Relaxed crystal structures

FeIrBr6 (P-31c), relaxed in r2SCAN+U+rVV10:
{"group": "P-31c", "cell": {"a": 6.373, "c": 12.087}, "sites": [["Fe", "2a", 0, 0, 0.25], ["Ir", "2c", "1/3", "2/3", 0.25], ["Br", "12i", 0.0205, 0.3412, 0.1313]]}

FeInBr3 (Pnma), relaxed in r2SCAN+U+rVV10:
{"group": "Pnma", "cell": {"a": 9.309, "b": 3.95, "c": 14.928}, "sites": [["In", "4c", 0.4621, 0.25, 0.8293], ["Fe", "4c", 0.1594, 0.25, 0.0536], ["Br", "4c", 0.2725, 0.25, 0.2081], ["Br", "4c", 0.1744, 0.25, 0.4961], ["Br", "4c", 0.0254, 0.25, 0.8982]]}

FeBr2 (Pnnm), relaxed in r2SCAN+U+rVV10:
{"group": "Pnnm", "cell": {"a": 6.508, "b": 6.07, "c": 3.782}, "sites": [["Fe", "2a", 0, 0, 0], ["Br", "4g", 0.341, 0.26, 0]]}

FeCrBr4 (P2/c), relaxed in r2SCAN+U+rVV10:
{"group": "P2/c", "cell": {"a": 6.434, "b": 3.883, "c": 12.468, "beta": 91.53}, "sites": [["Fe", "2a", 0, 0, 0], ["Cr", "2b", 0.5, 0.5, 0], ["Br", "4g", 0.3281, 0.0489, 0.1226], ["Br", "4g", 0.8306, 0.5027, 0.1179]]}

FeCrBr4 (Fdd2), relaxed in r2SCAN+U+rVV10:
{"group": "Fdd2", "cell": {"a": 13.449, "b": 12.309, "c": 7.415}, "sites": [["Cr", "8a", 0, 0, 0], ["Fe", "8a", 0, 0, 0.4988], ["Br", "16b", 0.1761, 0.1334, 0.0021], ["Br", "16b", 0.1736, 0.1304, 0.4979]]}

Fe2CrBr6 (Pnnm), relaxed in r2SCAN+U+rVV10:
{"group": "Pnnm", "cell": {"a": 6.804, "b": 6.025, "c": 10.995}, "sites": [["Cr", "2a", 0, 0, 0], ["Fe", "4f", 0, 0.5, 0.3306], ["Br", "4g", 0.3491, 0.2465, 0], ["Br", "8h", 0.3337, 0.2555, 0.3361]]}

FeCrBr4 (Pc), relaxed in r2SCAN+U+rVV10:
{"group": "Pn", "cell": {"a": 3.694, "b": 6.816, "c": 12.435, "beta": 90.95}, "sites": [["Fe", "2a", 0, 0.09, 0], ["Cr", "2a", 0.5004, 0.5892, 0.0015], ["Br", "2a", 0.0049, 0.4347, 0.1178], ["Br", "2a", 0.9958, 0.7427, 0.8846], ["Br", "2a", 0.4924, 0.9486, 0.1242], ["Br", "2a", 0.5081, 0.2323, 0.8761]]}

FeCrBr4 (P21/c), relaxed in r2SCAN+U+rVV10:
{"group": "P2_1/c", "cell": {"a": 6.44, "b": 3.883, "c": 14.127, "beta": 118.52}, "sites": [["Fe", "2a", 0, 0, 0], ["Cr", "2d", 0.5, 0, 0.5], ["Br", "4e", 0.4509, 0.0527, 0.123], ["Br", "4e", 0.9484, 0.4994, 0.1183]]}

Fe2CrBr6 (P21/c), relaxed in r2SCAN+U+rVV10:
{"group": "P2_1/n", "cell": {"a": 3.912, "b": 6.116, "c": 19.265, "beta": 92.24}, "sites": [["Cr", "2a", 0, 0, 0], ["Fe", "4e", 0.4869, -0.0157, 0.1696], ["Br", "4e", -0.0189, 0.224, 0.1121], ["Br", "4e", 0.5547, 0.2531, 0.9415], ["Br", "4e", 0.5072, 0.2493, 0.2766]]}
